Relaxed structures from a DFT study of La on Cu's site at the top of the slip by 1/6[11-2] on (111) in Cu (Fm-3m)

They can include metastable forms and reference structures, such as a clean host or a free molecule. Learned potentials proposed many of the starting structures, and made any amorphous part.

A guest at one site (Cu131La), relaxed in r2SCAN with the slip held:
132
Lattice="7.5852 -4.3793 0 0 8.7586 0 -0.5942 -0.343 22.775" pbc="T T T"
Cu 6.319 -3.649 0.975
Cu 2.529 -1.455 0.968
Cu 5.059 -1.46 0.978
Cu 1.262 0.729 0.969
Cu 3.793 0.727 0.97
Cu 6.323 0.729 0.977
Cu 0.005 2.917 0.968
Cu 2.526 2.921 0.97
Cu 5.052 2.917 0.966
Cu 1.265 5.112 0.978
Cu 3.793 5.112 0.977
Cu -0.001 7.297 0.975
Cu 5.057 -2.918 3.036
Cu 1.26 -0.731 3.022
Cu 3.797 -0.73 3.022
Cu 6.34 -0.739 3.017
Cu -0.003 1.456 3.022
Cu 2.527 1.459 3.01
Cu 5.058 1.455 3.017
Cu 6.303 3.639 3.011
Cu 1.266 3.653 3.022
Cu 3.789 3.653 3.017
Cu 0.002 5.839 3.036
Cu 2.53 5.86 3.017
Cu -0.044 -0.026 5.035
Cu 5.098 -0.024 5.037
Cu 3.794 2.191 5.048
Cu 2.528 4.427 5.037
Cu 3.796 -2.172 5.099
Cu 6.333 -2.195 5.101
Cu 2.527 -0.005 5.054
Cu 1.259 2.191 5.054
Cu 6.31 2.178 5.085
Cu 0.017 4.373 5.099
Cu 5.042 4.376 5.085
Cu 1.266 6.582 5.101
Cu 1.184 0.683 7.018
Cu 3.867 0.689 7.021
Cu 2.53 3.004 7.021
Cu 6.288 -3.67 7.141
Cu 6.349 0.706 7.141
Cu 3.786 5.146 7.141
Cu -0.034 7.28 7.141
Cu 5.085 -1.464 7.16
Cu 2.53 -1.417 7.19
Cu 0.038 2.9 7.19
Cu 5.029 2.903 7.152
Cu 1.274 5.135 7.16
Cu 5.041 -2.901 9.247
Cu 1.13 -0.866 9.246
Cu -0.185 1.411 9.246
Cu 5.227 1.461 9.221
Cu 6.294 3.634 9.239
Cu 3.879 3.796 9.221
Cu 0.008 5.816 9.247
Cu 3.893 -0.825 9.287
Cu 6.35 -0.738 9.252
La 2.52 1.455 9.333
Cu 1.232 3.783 9.287
Cu 2.536 5.868 9.252
Cu 4.476 -1.836 11.431
Cu 7.012 -1.795 11.402
Cu 0.645 0.372 11.446
Cu 5.708 0.383 11.389
Cu 4.478 2.585 11.419
Cu 6.995 2.574 11.378
Cu 0.648 4.794 11.431
Cu 3.186 4.752 11.389
Cu 5.727 4.771 11.378
Cu 1.951 6.97 11.402
Cu 3.251 0.304 11.65
Cu 1.889 2.663 11.65
Cu 6.983 -3.249 13.479
Cu 5.71 -1.057 13.474
Cu 1.919 1.108 13.547
Cu 4.486 1.142 13.534
Cu 6.984 1.132 13.469
Cu 3.232 3.314 13.534
Cu 5.756 3.323 13.469
Cu 1.939 5.473 13.474
Cu 4.473 5.482 13.469
Cu 0.678 7.672 13.479
Cu 3.193 -1.137 13.562
Cu 0.612 3.334 13.562
Cu 5.725 -2.524 15.536
Cu 5.736 1.861 15.547
Cu 4.48 4.037 15.547
Cu 7.002 4.043 15.536
Cu 0.676 6.22 15.536
Cu 1.931 -0.352 15.565
Cu 4.457 -0.341 15.555
Cu 6.968 -0.324 15.563
Cu 0.66 1.849 15.565
Cu 3.196 1.845 15.571
Cu 1.933 4.031 15.555
Cu 3.203 6.196 15.563
Cu 4.463 -1.804 17.599
Cu 6.987 -1.798 17.599
Cu 0.67 0.387 17.605
Cu 3.197 0.384 17.61
Cu 5.72 0.394 17.606
Cu 1.931 2.577 17.61
Cu 4.465 2.578 17.603
Cu 6.996 2.579 17.591
Cu 0.669 4.767 17.599
Cu 3.201 4.756 17.606
Cu 5.731 4.769 17.591
Cu 1.936 6.95 17.599
Cu 6.989 -3.261 19.647
Cu 6.992 1.119 19.646
Cu 5.728 3.307 19.648
Cu 4.465 5.496 19.646
Cu 0.671 7.683 19.647
Cu 3.198 -1.076 19.652
Cu 5.726 -1.071 19.652
Cu 1.933 1.116 19.651
Cu 4.462 1.118 19.656
Cu 0.668 3.308 19.652
Cu 3.199 3.305 19.656
Cu 1.935 5.495 19.652
Cu 5.726 -2.533 21.699
Cu 1.933 -0.343 21.695
Cu 4.463 -0.344 21.7
Cu 6.992 -0.34 21.7
Cu 0.67 1.846 21.695
Cu 3.196 1.845 21.699
Cu 5.728 1.846 21.699
Cu 1.934 4.037 21.7
Cu 4.463 4.038 21.699
Cu 6.991 4.036 21.695
Cu 0.67 6.226 21.699
Cu 3.201 6.225 21.7

A guest at one site (Cu131La), relaxed in r2SCAN with the slip held:
132
Lattice="7.5852 -4.3793 0 0 8.7586 0 -0.5942 -0.343 22.775" pbc="T T T"
Cu 5.076 -1.47 0.95
Cu 1.264 0.73 0.943
Cu 5.039 2.909 0.947
Cu 1.265 5.131 0.95
Cu 6.319 -3.653 0.954
Cu 2.533 -1.461 0.956
Cu 3.794 0.725 0.954
Cu 6.321 0.73 0.969
Cu 0.002 2.924 0.956
Cu 2.525 2.923 0.954
Cu 3.793 5.109 0.969
Cu -0.005 7.299 0.954
Cu 5.068 -2.928 3.029
Cu 3.836 -0.755 2.971
Cu 1.264 -0.735 2.986
Cu 6.335 -0.733 3.029
Cu -0.004 1.462 2.986
Cu 2.531 1.461 2.985
Cu 5.046 1.45 3.026
Cu 3.779 3.645 3.026
Cu 6.277 3.624 2.969
Cu 1.264 3.7 2.971
Cu -0.002 5.853 3.029
Cu 2.532 5.853 3.029
Cu -0.077 -0.044 4.953
Cu 2.603 -0.045 4.953
Cu 1.263 2.277 4.953
Cu 3.82 -2.199 5.087
Cu 6.347 -2.201 5.108
Cu 5.08 -0.016 5.084
Cu 3.765 2.174 5.102
Cu 6.294 2.177 5.079
Cu 0.006 4.407 5.087
Cu 2.526 4.407 5.084
Cu 5.032 4.362 5.079
Cu 1.267 6.598 5.108
Cu 6.164 -3.647 7.173
Cu 2.603 -1.595 7.197
Cu 5.054 -1.455 7.189
Cu 3.949 0.732 7.185
Cu 6.322 0.726 7.176
Cu 5.057 2.92 7.172
Cu -0.08 3.052 7.197
Cu 2.608 3.054 7.185
Cu 1.268 5.105 7.189
Cu 3.79 5.112 7.176
Cu -0.077 7.162 7.173
La 1.266 0.731 7.254
Cu 6.342 3.661 9.246
Cu 5.014 -2.899 9.269
Cu 3.757 -0.706 9.283
Cu 6.291 -0.729 9.307
Cu 5.111 1.479 9.271
Cu 1.267 3.606 9.283
Cu 3.836 3.687 9.271
Cu -0.004 5.791 9.269
Cu 2.514 5.813 9.307
Cu 1.237 -0.848 9.49
Cu -0.116 1.495 9.49
Cu 2.677 1.546 9.472
Cu 4.475 -1.799 11.407
Cu 5.719 0.408 11.412
Cu 4.448 2.568 11.399
Cu 6.999 2.582 11.384
Cu 3.213 4.749 11.412
Cu 0.679 4.775 11.407
Cu 5.735 4.77 11.384
Cu 6.965 -1.745 11.51
Cu 3.191 0.345 11.476
Cu 0.677 0.391 11.486
Cu 1.894 2.591 11.476
Cu 1.971 6.904 11.51
Cu 6.983 -3.259 13.493
Cu 3.204 -1.082 13.512
Cu 5.707 -1.051 13.504
Cu 1.934 1.116 13.513
Cu 4.462 1.125 13.479
Cu 6.994 1.121 13.466
Cu 0.665 3.316 13.512
Cu 3.205 3.302 13.479
Cu 5.731 3.309 13.451
Cu 1.944 5.468 13.504
Cu 4.468 5.497 13.466
Cu 0.669 7.677 13.493
Cu 5.723 -2.528 15.532
Cu 1.932 -0.347 15.546
Cu 4.458 -0.334 15.547
Cu 6.989 -0.337 15.541
Cu 0.665 1.847 15.546
Cu 3.201 1.848 15.54
Cu 5.729 1.851 15.52
Cu 1.94 4.027 15.547
Cu 4.467 4.036 15.52
Cu 6.988 4.035 15.529
Cu 0.672 6.22 15.532
Cu 3.203 6.221 15.541
Cu 4.463 -1.801 17.588
Cu 6.988 -1.8 17.587
Cu 0.667 0.385 17.583
Cu 3.196 0.388 17.592
Cu 5.727 0.392 17.584
Cu 1.934 2.574 17.592
Cu 4.464 2.577 17.582
Cu 6.991 2.574 17.578
Cu 0.672 4.765 17.588
Cu 3.203 4.764 17.584
Cu 5.725 4.768 17.578
Cu 1.935 6.952 17.587
Cu 6.991 -3.264 19.627
Cu 3.199 -1.074 19.635
Cu 5.727 -1.07 19.636
Cu 1.931 1.115 19.634
Cu 4.463 1.117 19.635
Cu 6.991 1.117 19.634
Cu 0.669 3.307 19.635
Cu 3.199 3.307 19.635
Cu 5.727 3.307 19.628
Cu 1.937 5.495 19.636
Cu 4.463 5.495 19.634
Cu 0.669 7.686 19.627
Cu 5.732 -2.535 21.676
Cu 1.935 -0.345 21.679
Cu 4.464 -0.344 21.686
Cu 6.991 -0.34 21.687
Cu 0.668 1.848 21.679
Cu 3.193 1.843 21.677
Cu 5.725 1.846 21.684
Cu 1.934 4.038 21.686
Cu 4.461 4.035 21.684
Cu 6.989 4.035 21.677
Cu 0.671 6.232 21.676
Cu 3.201 6.225 21.687

A guest at one site (Cu131La), relaxed in r2SCAN with the slip held:
132
Lattice="7.5852 -4.3793 0 0 8.7586 0 -0.5942 -0.343 22.775" pbc="T T T"
Cu 6.317 -3.647 0.915
Cu 2.578 -1.488 0.9
Cu 1.268 0.732 0.916
Cu 5.008 2.891 0.9
Cu 0 2.977 0.9
Cu 0 7.294 0.915
Cu 5.072 -1.464 0.966
Cu 3.781 0.719 0.965
Cu 6.317 0.746 0.966
Cu 2.513 2.915 0.965
Cu 1.268 5.125 0.966
Cu 3.804 5.098 0.966
Cu 1.35 -0.781 2.871
Cu -0.001 1.56 2.871
Cu 6.235 3.6 2.871
Cu 5.084 -2.935 3.044
Cu 3.818 -0.748 3.024
Cu 6.324 -0.697 3.024
Cu 2.501 1.444 3.043
Cu 5.027 1.447 3.024
Cu 3.767 3.63 3.024
Cu 1.261 3.681 3.024
Cu 2.558 5.826 3.024
Cu 0.001 5.87 3.044
Cu 3.792 -2.188 5.126
Cu 6.242 -2.054 5.128
La 0 0 5.137
Cu 2.684 0 5.127
Cu 5.056 0 5.125
Cu 6.244 2.053 5.125
Cu 3.793 2.19 5.125
Cu 1.343 2.325 5.127
Cu 0.001 4.378 5.126
Cu 2.528 4.379 5.125
Cu 4.9 4.381 5.125
Cu 1.342 6.433 5.128
Cu 2.499 -1.443 7.211
Cu 5.025 -1.447 7.23
Cu 3.82 0.748 7.225
Cu 6.325 0.696 7.225
Cu 0 2.886 7.211
Cu 2.558 2.934 7.225
Cu 5.086 2.936 7.205
Cu 1.259 5.075 7.23
Cu 3.765 5.13 7.225
Cu 6.231 -3.596 7.394
Cu 1.356 0.783 7.392
Cu 0.001 7.194 7.394
Cu 6.312 -0.753 9.284
Cu 1.272 -0.728 9.345
Cu 3.783 -0.72 9.294
Cu 0.006 1.465 9.345
Cu 5.077 1.462 9.274
Cu 1.268 3.636 9.294
Cu 6.315 3.646 9.344
Cu 3.805 3.666 9.274
Cu 2.504 5.843 9.284
Cu 4.998 -2.898 9.365
Cu 2.596 1.499 9.357
Cu -0.011 5.778 9.365
Cu 4.455 -1.78 11.441
Cu 6.979 -1.796 11.423
Cu 0.668 0.386 11.441
Cu 3.193 0.376 11.427
Cu 5.734 0.394 11.4
Cu 1.923 2.577 11.427
Cu 4.459 2.574 11.392
Cu 6.997 2.575 11.432
Cu 0.686 4.748 11.441
Cu 3.208 4.769 11.4
Cu 5.729 4.772 11.432
Cu 1.934 6.942 11.423
Cu 6.989 -3.259 13.478
Cu 3.192 -1.071 13.481
Cu 5.726 -1.067 13.474
Cu 1.936 1.118 13.478
Cu 4.464 1.118 13.458
Cu 6.993 1.114 13.469
Cu 0.669 3.3 13.481
Cu 3.201 3.307 13.458
Cu 5.724 3.305 13.466
Cu 1.939 5.492 13.474
Cu 4.461 5.499 13.469
Cu 0.672 7.683 13.478
Cu 5.725 -2.531 15.521
Cu 1.933 -0.342 15.526
Cu 4.462 -0.34 15.518
Cu 6.992 -0.343 15.523
Cu 0.67 1.845 15.526
Cu 3.2 1.848 15.519
Cu 5.727 1.845 15.514
Cu 1.937 4.035 15.518
Cu 4.461 4.037 15.514
Cu 6.99 4.035 15.516
Cu 0.671 6.223 15.521
Cu 3.199 6.226 15.523
Cu 4.463 -1.8 17.569
Cu 6.99 -1.802 17.568
Cu 0.667 0.385 17.566
Cu 3.199 0.386 17.57
Cu 5.726 0.388 17.568
Cu 1.934 2.578 17.57
Cu 4.463 2.577 17.563
Cu 6.99 2.577 17.561
Cu 0.673 4.765 17.569
Cu 3.199 4.765 17.568
Cu 5.727 4.765 17.561
Cu 1.935 6.955 17.568
Cu 6.99 -3.261 19.612
Cu 3.2 -1.074 19.62
Cu 5.727 -1.069 19.621
Cu 1.928 1.113 19.61
Cu 4.461 1.116 19.619
Cu 6.991 1.123 19.609
Cu 0.67 3.309 19.62
Cu 3.197 3.305 19.619
Cu 5.725 3.305 19.61
Cu 1.937 5.494 19.621
Cu 4.469 5.493 19.609
Cu 0.671 7.684 19.612
Cu 6.991 4.037 21.649
Cu 5.729 -2.527 21.663
Cu 1.937 -0.348 21.662
Cu 4.462 -0.343 21.68
Cu 6.991 -0.318 21.658
Cu 3.178 1.835 21.657
Cu 5.721 1.847 21.662
Cu 0.667 1.851 21.662
Cu 1.934 4.036 21.68
Cu 4.46 4.031 21.662
Cu 0.676 6.225 21.663
Cu 3.22 6.214 21.658

A guest at one site (Cu131La), relaxed in r2SCAN with the slip held:
132
Lattice="7.5852 -4.3793 0 0 8.7586 0 -0.5942 -0.343 22.775" pbc="T T T"
Cu 5.057 -1.46 0.997
Cu 7.506 -1.323 0.997
La 1.264 0.73 0.997
Cu 3.95 0.73 0.997
Cu 6.321 0.73 0.997
Cu 7.507 2.783 0.997
Cu 5.057 2.92 0.997
Cu 2.607 3.056 0.997
Cu 1.264 5.109 0.997
Cu 3.793 5.109 0.997
Cu 6.164 5.109 0.997
Cu 2.607 7.162 0.997
Cu 5.03 -2.901 3.1
Cu 3.766 -0.715 3.081
Cu 6.291 -0.716 3.101
Cu 5.083 1.479 3.1
Cu 1.264 3.618 3.081
Cu 3.822 3.663 3.1
Cu 6.348 3.665 3.082
Cu 0.002 5.807 3.1
Cu 2.526 5.806 3.101
Cu 7.496 -2.867 3.255
Cu 2.617 1.511 3.254
Cu 1.265 7.926 3.255
Cu 3.778 -2.186 5.16
Cu 6.272 -2.161 5.225
Cu -0.005 -0.003 5.207
Cu 2.533 -0.002 5.208
Cu 5.046 0.011 5.16
Cu 1.265 2.195 5.208
Cu 3.841 2.218 5.225
Cu 6.336 2.194 5.16
Cu -0.004 4.364 5.16
Cu 2.532 4.364 5.16
Cu 5.068 4.39 5.16
Cu 1.264 6.512 5.225
Cu 6.318 -3.645 7.235
Cu 2.527 -1.464 7.235
Cu 5.036 -1.448 7.242
Cu 1.264 0.73 7.247
Cu 3.795 0.734 7.236
Cu 6.321 0.73 7.221
Cu -0.005 2.921 7.235
Cu 2.533 2.92 7.236
Cu 5.076 2.931 7.243
Cu 1.264 5.086 7.242
Cu 3.793 5.109 7.221
Cu 0.002 7.294 7.235
Cu 5.055 -2.918 9.28
Cu 1.265 -0.733 9.285
Cu 3.787 -0.727 9.291
Cu 6.319 -0.729 9.28
Cu -0.002 1.462 9.285
Cu 2.53 1.461 9.288
Cu 5.059 1.461 9.281
Cu 1.264 3.643 9.291
Cu 3.795 3.651 9.281
Cu 6.328 3.653 9.289
Cu 0 5.836 9.28
Cu 2.528 5.837 9.28
Cu 4.463 -1.803 11.39
Cu 6.99 -1.802 11.389
Cu 0.67 0.387 11.385
Cu 3.199 0.388 11.394
Cu 5.727 0.387 11.386
Cu 1.936 2.576 11.394
Cu 4.463 2.577 11.39
Cu 6.991 2.574 11.388
Cu 0.67 4.767 11.39
Cu 3.198 4.766 11.386
Cu 5.724 4.768 11.388
Cu 1.935 6.955 11.389
Cu 6.992 -3.264 13.433
Cu 3.198 -1.074 13.437
Cu 5.727 -1.071 13.439
Cu 1.932 1.115 13.437
Cu 4.464 1.116 13.44
Cu 6.99 1.116 13.438
Cu 0.669 3.307 13.437
Cu 3.199 3.308 13.44
Cu 5.727 3.307 13.435
Cu 1.936 5.496 13.439
Cu 4.462 5.495 13.438
Cu 0.67 7.687 13.433
Cu 5.732 -2.536 15.479
Cu 1.935 -0.345 15.482
Cu 4.464 -0.344 15.489
Cu 6.991 -0.341 15.489
Cu 0.669 1.849 15.482
Cu 3.193 1.844 15.48
Cu 5.725 1.846 15.488
Cu 1.934 4.038 15.489
Cu 4.461 4.036 15.488
Cu 6.99 4.036 15.482
Cu 0.67 6.232 15.479
Cu 3.201 6.225 15.489
Cu 4.483 -1.814 17.526
Cu 6.993 -1.798 17.533
Cu 0.671 0.387 17.521
Cu 3.201 0.383 17.532
Cu 5.726 0.387 17.547
Cu 1.932 2.581 17.532
Cu 4.443 2.565 17.526
Cu 6.986 2.576 17.532
Cu 0.67 4.789 17.526
Cu 3.198 4.766 17.547
Cu 5.724 4.762 17.532
Cu 1.939 6.955 17.533
Cu 3.247 -1.101 19.543
Cu 5.678 3.278 19.544
Cu 0.67 3.363 19.543
Cu 6.986 -3.26 19.561
Cu 5.742 -1.077 19.609
Cu 1.939 1.119 19.561
Cu 4.452 1.106 19.609
Cu 6.987 1.132 19.609
Cu 3.184 3.302 19.609
Cu 1.938 5.511 19.609
Cu 4.474 5.485 19.609
Cu 0.67 7.68 19.561
Cu 2.023 -0.395 21.514
Cu 0.669 1.95 21.514
Cu 6.902 3.985 21.515
Cu 5.754 -2.548 21.688
Cu 4.489 -0.361 21.668
Cu 6.994 -0.31 21.668
Cu 3.171 1.831 21.687
Cu 5.697 1.833 21.669
Cu 4.436 4.017 21.669
Cu 1.932 4.068 21.668
Cu 3.228 6.212 21.668
Cu 0.67 6.257 21.688

A guest at one site (Cu131La), relaxed in r2SCAN with the slip held:
132
Lattice="7.5852 -4.3793 0 0 8.7586 0 -0.5942 -0.343 22.775" pbc="T T T"
Cu 6.35 -3.636 1.035
Cu 2.531 -1.492 1.035
Cu 5.054 -1.493 1.035
Cu 1.291 0.746 1.016
Cu 6.294 0.745 1.016
Cu -0.026 2.937 1.035
Cu 1.234 5.123 1.035
Cu 3.792 5.078 1.016
Cu 0.026 7.318 1.035
Cu 3.794 0.627 1.189
Cu 2.44 2.972 1.189
Cu 5.145 2.971 1.189
Cu 5.061 -2.935 3.095
Cu 1.279 -0.726 3.095
Cu 6.306 -0.726 3.095
Cu 0.011 1.47 3.095
Cu 2.524 1.457 3.142
Cu 5.062 1.457 3.143
Cu 3.793 3.655 3.143
Cu -0.011 5.85 3.095
Cu 2.524 5.824 3.095
Cu 3.793 -0.787 3.16
Cu 1.215 3.678 3.16
Cu 6.37 3.678 3.16
Cu 3.793 -2.213 5.177
Cu 6.321 -2.19 5.156
Cu 0.019 0.011 5.178
Cu 2.531 -0.005 5.171
Cu 5.055 -0.005 5.171
Cu 1.261 2.194 5.171
Cu 3.792 2.189 5.183
Cu 6.324 2.194 5.171
Cu -0.02 4.391 5.177
Cu 2.524 4.38 5.171
Cu 5.062 4.38 5.171
Cu 1.264 6.569 5.156
Cu 6.322 -3.649 7.215
Cu 2.529 -1.462 7.214
Cu 5.057 -1.462 7.214
Cu 1.269 0.733 7.223
Cu 3.793 0.728 7.22
Cu 6.316 0.733 7.223
Cu -0.001 2.921 7.214
Cu 2.527 2.921 7.22
Cu 5.058 2.92 7.221
Cu 1.262 5.11 7.214
Cu 3.793 5.103 7.223
Cu 0.001 7.299 7.215
Cu 5.058 -2.92 9.266
Cu 1.265 -0.732 9.265
Cu 3.793 -0.731 9.268
Cu 6.32 -0.732 9.265
Cu -0.001 1.462 9.265
Cu 2.53 1.461 9.267
Cu 5.055 1.46 9.271
Cu 3.792 3.648 9.271
Cu 6.322 3.65 9.271
Cu 1.263 3.651 9.268
Cu 0 5.84 9.266
Cu 2.527 5.839 9.265
Cu 4.464 -1.803 11.373
Cu 6.991 -1.804 11.372
Cu 0.669 0.386 11.368
Cu 3.199 0.388 11.367
Cu 5.728 0.385 11.37
Cu 1.936 2.576 11.367
Cu 4.461 2.575 11.371
Cu 6.992 2.575 11.373
Cu 0.671 4.768 11.373
Cu 3.198 4.768 11.37
Cu 5.726 4.768 11.373
Cu 1.933 6.956 11.372
Cu 6.99 -3.263 13.423
Cu 3.198 -1.067 13.415
Cu 5.729 -1.074 13.424
Cu 1.933 1.116 13.417
Cu 4.464 1.115 13.418
Cu 6.992 1.115 13.424
Cu 0.675 3.303 13.415
Cu 3.198 3.308 13.418
Cu 5.722 3.303 13.415
Cu 1.934 5.498 13.424
Cu 4.462 5.498 13.424
Cu 0.669 7.685 13.423
Cu 5.727 -2.533 15.482
Cu 7.011 -0.355 15.461
Cu 1.929 -0.343 15.467
Cu 4.467 -0.344 15.468
Cu 0.667 1.842 15.467
Cu 3.199 1.847 15.456
Cu 5.73 1.842 15.467
Cu 1.936 4.041 15.468
Cu 4.46 4.041 15.467
Cu 6.972 4.025 15.46
Cu 0.67 6.226 15.482
Cu 3.198 6.249 15.461
Cu 4.466 -1.788 17.543
Cu 7.002 -1.814 17.543
Cu 0.621 0.359 17.478
Cu 3.198 0.381 17.496
Cu 5.776 0.358 17.478
Cu 1.929 2.579 17.496
Cu 4.467 2.579 17.496
Cu 6.98 2.566 17.543
Cu 0.685 4.762 17.543
Cu 3.198 4.823 17.478
Cu 5.712 4.762 17.543
Cu 1.93 6.971 17.543
Cu 1.846 1.066 19.45
Cu 4.551 1.064 19.449
Cu 3.197 3.41 19.449
Cu 6.965 -3.281 19.603
Cu 5.757 -1.087 19.603
Cu 3.199 -1.042 19.622
Cu 7.017 1.099 19.603
Cu 0.697 3.291 19.622
Cu 5.7 3.291 19.622
Cu 1.937 5.529 19.603
Cu 4.46 5.528 19.603
Cu 0.641 7.672 19.603
Cu 5.727 -2.533 21.707
Cu 1.856 -0.479 21.706
Cu 4.542 -0.48 21.707
Cu 6.991 -0.343 21.707
Cu 0.513 1.847 21.706
La 3.198 1.847 21.707
Cu 5.884 1.847 21.707
Cu 6.991 4.036 21.707
Cu 1.855 4.173 21.707
Cu 4.541 4.172 21.707
Cu 0.67 6.227 21.707
Cu 3.198 6.226 21.707
